Relaxed structures from a DFT study of the aqueous cleavage of the Al-O bond of Al(OH)2(H2O)-OSi(OH)3 (a cluster model of a silicate of Al) by F⁻; 3 further explicit waters

They can include metastable forms and fragments. Learned potentials proposed many of the starting structures.

The reactants' complex (1 Al, 1 F, 13 H, 10 O and 1 Si atoms, charge -1, singlet), relaxed in B3LYP-D4 in a continuum of water:
26
pbc="F F F"
O 0.93 -1.445 -1.304
Si 1.954 -0.738 -0.23
O 2.035 -1.659 1.126
O 3.445 -0.792 -0.929
O 1.498 0.766 0.101
Al 0.208 1.88 0.416
O -1.067 1.066 1.322
O 0.615 3.391 1.168
O -0.394 2.199 -1.3
F -0.724 0.165 -2.532
O -2.562 -0.361 -0.584
O -1.285 -2.756 -0.016
O -0.412 -1.426 2.314
H 0.325 -0.844 -1.821
H 1.213 -1.613 1.68
H 4.199 -0.482 -0.406
H -1.652 1.599 1.877
H 1.273 3.96 0.746
H -1.134 2.811 -1.44
H -0.552 1.325 -1.902
H -2.114 0.154 0.127
H -1.995 -0.196 -1.371
H -0.455 -2.51 -0.474
H -1.871 -1.988 -0.222
H -0.815 -1.993 1.618
H -0.661 -0.509 2.037

The products' complex (1 Al, 1 F, 13 H, 10 O and 1 Si atoms, charge -1, singlet), relaxed in B3LYP-D4 in a continuum of water:
26
pbc="F F F"
O -0.618 0.983 -3.746
Si -0.071 0.814 -2.209
O 1.56 0.848 -2.228
O -0.732 2.082 -1.422
O -0.611 -0.6 -1.572
Al 1.856 -0.615 1.244
O 2.605 0.558 0.165
O 0.752 0.234 2.32
O 0.946 -1.756 0.239
F 3.041 -1.475 2.134
O -2.775 -0.368 0.212
O -1.173 1.703 1.215
O -1.429 -2.503 1.521
H -0.292 0.366 -4.417
H 2.014 0.757 -1.336
H -0.88 1.993 -0.444
H 2.937 1.385 0.541
H 0.333 -0.284 3.021
H -0.014 -1.075 -0.919
H 1.431 -2.495 -0.156
H -2.386 0.403 0.678
H -2.147 -0.498 -0.531
H -0.437 1.187 1.659
H -1.348 2.47 1.779
H -0.559 -2.315 1.103
H -2.004 -1.798 1.151

An intermediate (1 Al, 1 F, 13 H, 10 O and 1 Si atoms, charge -1, singlet), relaxed in B3LYP-D4 in a continuum of water:
26
pbc="F F F"
O 2.721 0.325 -0.658
Si 1.399 1.278 -0.852
O 0.929 1.801 0.636
O 1.892 2.618 -1.674
O 0.208 0.516 -1.605
Al -1.109 -0.62 -1.529
O -0.434 -2.183 -1.064
O -2.317 -0.04 -0.37
O -1.776 -0.996 2.209
F -1.84 -0.726 -3.077
O -1.701 2.308 0.789
O 1.823 -2.059 0.328
O 0.972 -0.413 2.424
H 2.528 -0.586 -0.321
H -0.031 2.062 0.72
H 2.191 2.5 -2.588
H -1.046 -2.868 -0.764
H -3.252 -0.188 -0.568
H -1.986 -0.679 1.302
H -0.819 -0.798 2.318
H -1.961 3.037 0.205
H -2.009 1.48 0.329
H 2.311 -2.895 0.301
H 0.98 -2.2 -0.196
H 1.328 -1.09 1.807
H 0.999 0.414 1.897

An intermediate (1 Al, 1 F, 13 H, 10 O and 1 Si atoms, charge -1, singlet), relaxed in B3LYP-D4 in a continuum of water:
26
pbc="F F F"
O -3.355 -1.073 -0.142
Si -2.149 -0.141 0.461
O -2.439 1.31 -0.213
O -2.106 -0.121 2.084
O -0.66 -0.728 0.019
Al 1.241 -0.78 0.975
O 1.454 0.882 0.293
O 0.272 -0.988 2.471
O 1.521 -2.166 -0.127
F 2.828 -0.823 1.779
O -0.326 2.872 0.27
O 1.274 1.054 -2.411
O 0.186 -1.499 -2.353
H -3.443 -1.977 0.193
H -1.713 1.981 -0.08
H -1.207 -0.449 2.424
H 2.312 1.256 0.539
H 0.777 -0.93 3.292
H 0.576 -0.617 -2.561
H 2.42 -2.517 -0.08
H 0.371 2.154 0.292
H -0.078 3.445 -0.47
H 1.342 1.018 -1.418
H 0.593 1.72 -2.587
H -0.521 -0.987 -0.941
H 0.832 -1.893 -1.71
